Relaxed structures: Im-3m V(100) on P4/mmm BaNb4O6(001)

2 cells of V(100) on 1 of BaNb4O6(001), with [011] along [100]; the film is strained by −0.8% and −0.8% in the plane and +0.9% along its normal. The learned potential PET-MAD placed the film on the substrate, for up to three pairs of terminations. DFT then relaxed up to 6 Å on each side of the interface, with the rest of the substrate held and the rest of the film rigid, and the same atoms of each slab alone.

The strained slab of Im-3m V(100) alone (V16), relaxed in r2SCAN+rVV10:
16
Lattice="4.1809 0 0 0 4.1809 0 0 0 24" pbc="T T F"
V 0.002 2.078 6.939
V 2.093 4.169 6.939
V 2.096 2.083 8.249
V 0.005 4.173 8.249
V 0.008 2.085 9.749
V 2.098 4.176 9.749
V 2.1 2.087 11.284
V 0.01 4.178 11.284
V 0.01 2.088 12.727
V 2.101 4.179 12.727
V 2.1 2.087 14.263
V 0.009 4.177 14.263
V 0.008 2.083 15.769
V 2.099 4.173 15.769
V 2.096 2.08 17.124
V 0.005 4.171 17.124
